Relaxed structures: NiAl(110) on TaN(10−10) (tungsten carbide structure)

The metal film is strained to fit the substrate, and the learned potential PET-MAD placed it. DFT then relaxed the substrate's upper half and the film's two nearest planes, with the rest of the film rigid.

The substrate's slab alone (36 N and 36 Ta atoms), relaxed in r2SCAN+rVV10:
72
Lattice="-5.8596 2.88 0 -2.9298 -11.5201 0 0 0 27.704" pbc="T T F"
N -5.885 -8.658 5.5
N -2.955 -8.658 5.5
N -5.885 -5.778 5.5
N -2.955 -5.778 5.5
N -5.885 -2.898 5.5
N -2.955 -2.898 5.5
N -5.885 -0.018 5.5
N -2.955 -0.018 5.5
N -0.025 -0.018 5.5
Ta -4.418 -10.097 5.958
Ta -7.348 -7.217 5.958
Ta -4.418 -7.217 5.958
Ta -7.348 -4.337 5.958
Ta -4.418 -4.337 5.958
Ta -1.488 -4.337 5.958
Ta -4.418 -1.457 5.958
Ta -1.488 -1.457 5.958
Ta -4.418 1.423 5.958
Ta -5.859 -8.641 8.303
Ta -2.93 -8.641 8.303
Ta -5.859 -5.761 8.303
Ta -2.93 -5.761 8.303
Ta -5.859 -2.881 8.303
Ta -2.93 -2.881 8.303
Ta -5.859 -0.001 8.303
Ta -2.93 -0.001 8.303
Ta 0 -0.001 8.303
N -4.395 -10.08 9.175
N -7.324 -7.2 9.175
N -4.395 -7.2 9.175
N -7.324 -4.32 9.175
N -4.395 -4.32 9.175
N -1.465 -4.32 9.175
N -4.395 -1.44 9.175
N -1.465 -1.44 9.175
N -4.395 1.44 9.175
Ta -7.324 -8.64 10.866
Ta -4.395 -8.64 10.866
Ta -7.325 -5.76 10.866
Ta -4.395 -5.76 10.866
Ta -1.465 -5.76 10.866
Ta -4.395 -2.88 10.866
Ta -1.465 -2.88 10.866
Ta -4.395 0 10.866
Ta -1.465 0 10.866
N -2.93 -10.08 11.704
N -5.859 -7.2 11.704
N -2.929 -7.2 11.704
N -5.859 -4.32 11.704
N -2.929 -4.32 11.704
N -5.859 -1.44 11.704
N -2.929 -1.44 11.704
N -5.859 1.44 11.704
N -2.929 1.44 11.704
Ta -5.859 -8.641 13.458
Ta -2.929 -8.641 13.458
Ta -5.859 -5.761 13.458
Ta -2.929 -5.761 13.458
Ta -5.859 -2.881 13.458
Ta -2.929 -2.881 13.458
Ta -5.859 -0.001 13.458
Ta -2.929 -0.001 13.458
Ta 0 -0.001 13.458
N -4.395 -10.081 14.061
N -7.324 -7.201 14.061
N -4.395 -7.201 14.061
N -7.324 -4.321 14.061
N -4.395 -4.321 14.061
N -1.465 -4.321 14.061
N -4.395 -1.44 14.061
N -1.465 -1.44 14.061
N -4.395 1.44 14.061

The strained film alone (28 Al and 28 Ni atoms), relaxed in r2SCAN+rVV10:
56
Lattice="-5.8596 2.88 0 -2.9298 -11.5201 0 0 0 27.704" pbc="T T F"
Al -6.432 -8.482 16.121
Al -3.083 -6.425 16.121
Al -7.688 -6.014 16.121
Al -4.339 -3.956 16.121
Al -0.991 -1.899 16.121
Al -5.595 -1.488 16.121
Al -2.246 0.569 16.121
Ni -2.874 -11.156 16.385
Ni -4.13 -8.688 16.385
Ni -5.385 -6.219 16.385
Ni -2.037 -4.162 16.385
Ni -6.641 -3.751 16.385
Ni -3.293 -1.694 16.385
Ni -4.548 0.775 16.385
Al -3.504 -9.923 18.32
Ni -5.806 -9.717 18.324
Ni -2.457 -7.66 18.324
Al -4.759 -7.454 18.32
Ni -7.061 -7.248 18.324
Al -1.411 -5.397 18.32
Ni -3.713 -5.191 18.324
Al -6.015 -4.986 18.32
Al -2.667 -2.928 18.32
Ni -4.969 -2.723 18.324
Ni -1.62 -0.665 18.324
Al -3.922 -0.46 18.32
Ni -6.224 -0.254 18.324
Al -5.178 2.009 18.32
Ni -2.877 -11.157 20.372
Ni -4.133 -8.689 20.372
Al -6.435 -8.483 20.372
Al -3.087 -6.426 20.372
Ni -5.389 -6.22 20.372
Al -7.691 -6.015 20.372
Ni -2.04 -4.163 20.372
Al -4.342 -3.957 20.372
Ni -6.644 -3.752 20.372
Al -0.994 -1.9 20.372
Ni -3.296 -1.695 20.372
Al -5.598 -1.489 20.372
Al -2.25 0.568 20.372
Ni -4.552 0.774 20.372
Al -3.505 -9.923 22.392
Ni -5.807 -9.718 22.392
Ni -2.459 -7.66 22.392
Al -4.761 -7.455 22.392
Ni -7.063 -7.249 22.392
Al -1.412 -5.397 22.392
Ni -3.715 -5.192 22.392
Al -6.016 -4.986 22.392
Al -2.668 -2.929 22.392
Ni -4.97 -2.723 22.392
Ni -1.622 -0.666 22.392
Al -3.924 -0.46 22.392
Ni -6.226 -0.255 22.392
Al -5.179 2.008 22.392
